Relaxed structures: R-3m HgIn(10-14) on I-42d CuGaTe2(103)

6 cells of HgIn(10-14) on 2 of CuGaTe2(103), with [20-2-1] along [010]; the film is strained by −0.9% and −1.8% in the plane and +2.2% along its normal. The learned potential PET-MAD placed the film on the substrate, for up to three pairs of terminations. DFT then relaxed up to 6 Å on each side of the interface, with the rest of the substrate held and the rest of the film rigid, and the same atoms of each slab alone.

The interface (28 Cu, 28 Ga, 36 Hg, 36 In and 56 Te atoms), relaxed in r2SCAN+rVV10:
184
Lattice="6.003 0 0 0 21.625 0 0 0 50.4" pbc="T T F"
Te 4.352 6.221 6.937
Te 1.35 17.034 6.937
Te 4.419 2.009 7.774
Te 1.417 12.821 7.774
Ga 5.505 4.366 8.075
Ga 2.504 15.179 8.075
Te 1.428 8.632 8.683
Te 4.429 19.444 8.683
Ga 5.609 0.08 8.999
Ga 2.607 10.893 8.999
Cu 3.094 6.653 9.123
Cu 0.093 17.465 9.123
Te 1.583 4.574 9.649
Te 4.585 15.386 9.649
Cu 3.085 2.483 9.952
Cu 0.083 13.295 9.952
Te 1.605 0.454 10.579
Te 4.607 11.267 10.579
Ga 0.019 9.018 10.868
Ga 3.02 19.831 10.868
Te 4.41 7 11.311
Te 1.409 17.813 11.311
Ga 0.019 4.947 11.735
Ga 3.021 15.76 11.735
Te 4.501 2.816 12.088
Te 1.5 13.629 12.088
Cu 0 0.785 12.559
Cu 3.002 11.597 12.559
Te 1.57 9.519 12.974
Te 4.571 20.332 12.974
Cu 3.002 7.441 13.389
Cu 0 18.254 13.389
Te 1.501 5.42 13.843
Te 4.502 16.233 13.843
Ga 3.002 3.285 14.22
Ga 0 14.097 14.22
Te 1.432 1.206 14.636
Te 4.433 12.019 14.636
Ga 0 9.941 15.051
Ga 3.002 20.753 15.051
Te 4.502 7.805 15.428
Te 1.501 18.617 15.428
Cu 0 5.784 15.882
Cu 3.002 16.597 15.882
Te 4.571 3.706 16.297
Te 1.57 14.519 16.297
Cu 0 1.628 16.713
Cu 3.002 12.44 16.713
Te 1.501 10.42 17.166
Te 4.502 21.232 17.166
Ga 3.002 8.284 17.543
Ga 0 19.096 17.543
Te 1.432 6.206 17.959
Te 4.433 17.018 17.959
Ga 3.002 4.128 18.374
Ga 0 14.94 18.374
Te 1.501 1.992 18.751
Te 4.502 12.804 18.751
Cu 0 10.784 19.205
Cu 3.002 21.596 19.205
Te 4.571 8.705 19.62
Te 1.57 19.518 19.62
Cu 0 6.627 20.036
Cu 3.002 17.44 20.036
Te 4.502 4.606 20.489
Te 1.501 15.419 20.489
Ga 0 2.471 20.867
Ga 3.002 13.283 20.867
Te 4.433 0.393 21.282
Te 1.432 11.205 21.282
Ga 3.002 9.127 21.697
Ga 0 19.939 21.697
Te 1.501 6.991 22.075
Te 4.502 17.803 22.075
Cu 3.002 4.97 22.528
Cu 0 15.783 22.528
Te 1.57 2.892 22.944
Te 4.571 13.705 22.944
Cu 3.002 0.814 23.359
Cu 0 11.626 23.359
Te 4.502 9.606 23.813
Te 1.501 20.418 23.813
Ga 0 7.47 24.19
Ga 3.002 18.282 24.19
Te 4.425 5.397 24.583
Te 1.427 16.202 24.621
Ga 5.995 3.338 25.003
Ga 3.014 14.139 25.054
Te 4.554 1.159 25.311
Te 1.482 12.005 25.395
Cu 2.947 9.954 25.814
Cu 5.973 20.728 25.824
Te 1.558 7.868 26.283
Te 4.561 18.676 26.291
Cu 3.04 5.814 26.678
Cu 0.046 16.623 26.728
Te 1.517 3.792 27.109
Te 4.499 14.628 27.216
Ga 3.043 1.653 27.363
Ga 5.993 12.453 27.531
Te 1.488 21.188 27.827
Te 4.402 10.351 27.884
Ga 0.063 8.318 28.475
Ga 3.12 19.124 28.511
Te 4.537 6.117 28.74
Te 1.386 17.146 28.87
Cu 2.849 15.022 29.162
Cu 0.181 4.133 29.324
Te 4.489 2.114 29.487
Te 1.507 12.835 29.645
Cu 0.309 0.335 29.941
Cu 3.131 10.796 30.058
Hg 4.832 19.611 30.423
In 2.084 5.658 30.488
In 1.638 8.58 30.653
In 1.81 2.426 30.862
Hg 4.739 15.389 31.023
Hg 4.63 8.919 31.404
In 1.664 20.156 31.377
Hg 4.944 12.154 31.53
In 1.744 15.58 31.597
Hg 5.313 4.859 31.852
Hg 5.555 0.679 32.427
In 2.039 11.092 32.45
In 5.657 17.857 32.66
Hg 2.919 5.829 33.293
Hg 3.176 2.529 33.389
In 0.392 7.386 33.35
Hg 2.65 17.76 33.385
Hg 2.829 13.647 33.656
Hg 3.042 20.973 33.749
In 5.857 14.053 33.807
In 0.283 3.095 34.015
In 5.657 10.517 34.194
Hg 2.981 9.251 34.566
In 5.999 20.596 34.728
In 4.817 18.023 35.64
In 4.338 6.969 35.684
In 3.929 4.044 35.875
In 3.768 15.223 36.009
Hg 0.937 15.908 35.978
In 3.629 0.964 36.133
Hg 1.074 5.12 36.071
In 3.598 11.948 36.212
Hg 2.202 19.297 36.227
Hg 0.658 12.354 36.258
Hg 0.65 1.344 36.351
Hg 0.714 8.651 36.356
In 1.593 3.175 38.526
Hg 4.594 3.175 38.526
In 1.593 6.78 38.526
Hg 4.594 6.78 38.526
In 1.593 10.384 38.526
Hg 4.594 10.384 38.526
In 1.593 13.988 38.526
Hg 4.594 13.988 38.526
In 1.593 17.592 38.526
Hg 4.594 17.592 38.526
In 1.593 21.196 38.526
Hg 4.594 21.196 38.526
In 5.353 1.375 40.821
In 5.353 4.979 40.821
In 5.353 8.584 40.821
In 5.353 12.188 40.821
In 5.353 15.792 40.821
In 5.353 19.396 40.821
Hg 2.288 1.371 40.922
Hg 2.288 4.975 40.922
Hg 2.288 8.579 40.922
Hg 2.288 12.184 40.922
Hg 2.288 15.788 40.922
Hg 2.288 19.392 40.922
In 3.835 3.173 43.057
In 3.835 6.777 43.057
In 3.835 10.382 43.057
In 3.835 13.986 43.057
In 3.835 17.59 43.057
In 3.835 21.194 43.057
Hg 0.828 3.192 43.479
Hg 0.828 6.796 43.479
Hg 0.828 10.4 43.479
Hg 0.828 14.004 43.479
Hg 0.828 17.608 43.479
Hg 0.828 21.212 43.479

The strained slab of R-3m HgIn(10-14) alone (36 Hg and 36 In atoms), relaxed in r2SCAN+rVV10:
72
Lattice="6.003 0 0 0 21.625 0 0 0 25.6" pbc="T T F"
Hg 3.753 1.35 6.75
Hg 3.779 12.129 6.748
Hg 4.244 4.724 6.836
Hg 4.238 8.761 6.843
Hg 4.259 15.489 6.85
In 0.695 1.346 6.907
In 0.722 12.132 6.907
Hg 4.234 19.615 6.856
In 1.248 4.386 6.982
In 1.243 9.086 6.988
In 1.262 15.169 6.987
In 1.238 19.935 6.989
In 1.017 6.733 9.03
In 1.111 17.549 8.994
Hg 4.021 6.74 9.226
Hg 4.117 17.55 9.205
Hg 3.039 3.102 9.359
Hg 3.022 10.386 9.361
Hg 3.035 13.887 9.365
Hg 3.011 21.222 9.368
In 0.019 3.073 9.569
In 0.001 10.41 9.569
In 0.016 13.869 9.571
In 5.994 21.239 9.572
Hg 1.242 5.016 11.55
Hg 1.253 8.464 11.541
Hg 1.268 15.833 11.528
Hg 1.282 19.273 11.521
In 4.225 4.938 11.694
In 4.236 8.541 11.693
In 4.251 15.753 11.685
In 4.266 19.351 11.683
Hg 0.987 1.335 11.78
In 3.96 1.335 11.767
Hg 0.982 12.14 11.782
In 3.955 12.146 11.768
In 1.749 3.135 14.003
Hg 4.75 3.135 14.003
In 1.749 6.74 14.003
Hg 4.75 6.74 14.003
In 1.749 10.344 14.003
Hg 4.75 10.344 14.003
In 1.749 13.948 14.003
Hg 4.75 13.948 14.003
In 1.749 17.552 14.003
Hg 4.75 17.552 14.003
In 1.749 21.156 14.003
Hg 4.75 21.156 14.003
In 5.508 1.335 16.297
In 5.508 4.939 16.297
In 5.508 8.544 16.297
In 5.508 12.148 16.297
In 5.508 15.752 16.297
In 5.508 19.356 16.297
Hg 2.444 1.331 16.398
Hg 2.444 4.935 16.398
Hg 2.444 8.539 16.398
Hg 2.444 12.143 16.398
Hg 2.444 15.748 16.398
Hg 2.444 19.352 16.398
In 3.991 3.133 18.533
In 3.991 6.737 18.533
In 3.991 10.342 18.533
In 3.991 13.946 18.533
In 3.991 17.55 18.533
In 3.991 21.154 18.533
Hg 0.984 3.152 18.955
Hg 0.984 6.756 18.955
Hg 0.984 10.36 18.955
Hg 0.984 13.964 18.955
Hg 0.984 17.568 18.955
Hg 0.984 21.172 18.955

The interface (28 Cu, 28 Ga, 36 Hg, 36 In and 56 Te atoms), relaxed in r2SCAN+rVV10:
184
Lattice="6.003 0 0 0 21.625 0 0 0 50.4" pbc="T T F"
Te 1.122 4.409 6.925
Te 4.124 15.221 6.925
Te 1.323 0.421 7.707
Cu 2.823 5.943 7.672
Te 4.325 11.234 7.707
Cu 5.824 16.756 7.672
Cu 2.476 2.634 8.139
Cu 5.478 13.446 8.139
Ga 5.569 9.448 8.925
Ga 2.568 20.261 8.925
Te 4.525 7.041 9.019
Te 1.524 17.854 9.019
Ga 0.08 4.872 9.244
Ga 3.081 15.684 9.244
Te 4.49 2.782 9.669
Te 1.489 13.595 9.669
Cu 0.182 0.795 9.99
Cu 3.184 11.607 9.99
Te 1.598 9.581 10.547
Te 4.599 20.393 10.547
Cu 2.935 7.433 11.006
Cu 5.936 18.245 11.006
Te 1.489 5.373 11.427
Te 4.49 16.186 11.427
Ga 3.028 3.264 11.793
Ga 0.026 14.077 11.793
Te 1.432 1.206 12.218
Te 4.433 12.019 12.218
Ga 0 9.941 12.633
Ga 3.002 20.753 12.633
Te 4.502 7.805 13.011
Te 1.501 18.617 13.011
Cu 0 5.784 13.464
Cu 3.002 16.597 13.464
Te 4.571 3.706 13.88
Te 1.57 14.519 13.88
Cu 0 1.628 14.295
Cu 3.002 12.44 14.295
Te 1.501 10.42 14.749
Te 4.502 21.232 14.749
Ga 3.002 8.284 15.126
Ga 0 19.096 15.126
Te 1.432 6.206 15.541
Te 4.433 17.018 15.541
Ga 3.002 4.128 15.957
Ga 0 14.94 15.957
Te 1.501 1.992 16.334
Te 4.502 12.804 16.334
Cu 0 10.784 16.787
Cu 3.002 21.596 16.787
Te 4.571 8.705 17.203
Te 1.57 19.518 17.203
Cu 0 6.627 17.618
Cu 3.002 17.44 17.618
Te 4.502 4.606 18.072
Te 1.501 15.419 18.072
Ga 0 2.471 18.449
Ga 3.002 13.283 18.449
Te 4.433 0.393 18.864
Te 1.432 11.205 18.864
Ga 3.002 9.127 19.28
Ga 0 19.939 19.28
Te 1.501 6.991 19.657
Te 4.502 17.803 19.657
Cu 3.002 4.97 20.111
Cu 0 15.783 20.111
Te 1.57 2.892 20.526
Te 4.571 13.705 20.526
Cu 3.002 0.814 20.941
Cu 0 11.626 20.941
Te 4.502 9.606 21.395
Te 1.501 20.418 21.395
Ga 0 7.47 21.772
Ga 3.002 18.282 21.772
Te 4.433 5.392 22.188
Te 1.432 16.204 22.188
Ga 0 3.314 22.603
Ga 3.002 14.126 22.603
Te 4.502 1.178 22.98
Te 1.501 11.99 22.98
Cu 3.002 9.97 23.434
Cu 0 20.782 23.434
Te 1.57 7.891 23.849
Te 4.571 18.704 23.849
Cu 2.99 5.811 24.252
Cu 5.995 16.624 24.256
Te 1.505 3.788 24.714
Te 4.506 14.605 24.732
Ga 2.973 1.624 25.09
Ga 0.031 12.488 25.116
Te 4.455 10.396 25.489
Te 1.417 21.165 25.527
Ga 5.969 8.279 25.908
Ga 3.027 19.098 25.962
Te 4.458 6.169 26.309
Te 1.496 16.984 26.285
Cu 5.96 4.155 26.7
Cu 3.028 15.005 26.786
Te 4.573 2.062 27.126
Te 1.603 12.909 27.19
Cu 3.006 10.803 27.536
Cu 5.904 21.547 27.566
Te 1.569 8.727 27.959
Te 4.435 19.532 28.14
Ga 0.129 17.494 28.517
Ga 3.115 6.588 28.59
Te 1.323 4.595 28.821
Te 4.436 15.439 28.893
Ga 3.05 2.586 29.225
Ga 0.033 13.357 29.295
Te 1.404 0.488 29.577
Te 4.342 11.3 29.648
In 0.101 9.138 30.512
In 1.684 18.015 30.71
Hg 4.131 6.945 30.971
Hg 3.568 20.418 31.376
Hg 4.239 3.052 31.461
In 1.151 6.301 31.556
Hg 4.665 17.37 31.641
In 1.093 2.531 31.788
Hg 2.486 9.957 31.808
In 1.018 13.547 31.765
In 0.438 20.544 32.015
Hg 3.916 13.605 32.072
Hg 2.102 16.087 32.865
In 5.109 4.836 33.625
In 4.488 8.04 33.666
In 4.556 11.174 33.7
In 4.775 1.088 33.754
Hg 2.172 4.505 33.808
In 5.366 15.409 33.916
Hg 1.878 0.735 33.984
Hg 1.439 11.744 33.983
Hg 1.435 8.149 34.079
Hg 1.675 18.83 34.239
In 4.617 18.996 34.269
In 2.77 16.345 35.791
In 3.463 13.241 35.885
Hg 5.79 2.885 36.003
In 2.88 6.372 36.138
Hg 0.43 13.623 36.101
In 2.785 2.751 36.171
Hg 5.838 6.35 36.165
In 2.506 9.989 36.242
Hg 5.413 21.04 36.226
Hg 5.491 9.924 36.262
Hg 5.748 17.215 36.323
In 2.405 20.775 36.401
In 0.526 0.997 38.485
Hg 3.528 0.997 38.485
In 0.526 4.601 38.485
Hg 3.528 4.601 38.485
In 0.526 8.205 38.485
Hg 3.528 8.205 38.485
In 0.526 11.809 38.485
Hg 3.528 11.809 38.485
In 0.526 15.413 38.485
Hg 3.528 15.413 38.485
In 0.526 19.017 38.485
Hg 3.528 19.017 38.485
In 4.286 2.801 40.779
In 4.286 6.405 40.779
In 4.286 10.009 40.779
In 4.286 13.613 40.779
In 4.286 17.217 40.779
In 4.286 20.821 40.779
Hg 1.221 2.796 40.88
Hg 1.221 6.4 40.88
Hg 1.221 10.005 40.88
Hg 1.221 13.609 40.88
Hg 1.221 17.213 40.88
Hg 1.221 20.817 40.88
In 2.768 0.994 43.015
In 2.768 4.598 43.015
In 2.768 8.203 43.015
In 2.768 11.807 43.015
In 2.768 15.411 43.015
In 2.768 19.015 43.015
Hg 5.764 1.013 43.437
Hg 5.764 4.617 43.437
Hg 5.764 8.221 43.437
Hg 5.764 11.825 43.437
Hg 5.764 15.429 43.437
Hg 5.764 19.034 43.437
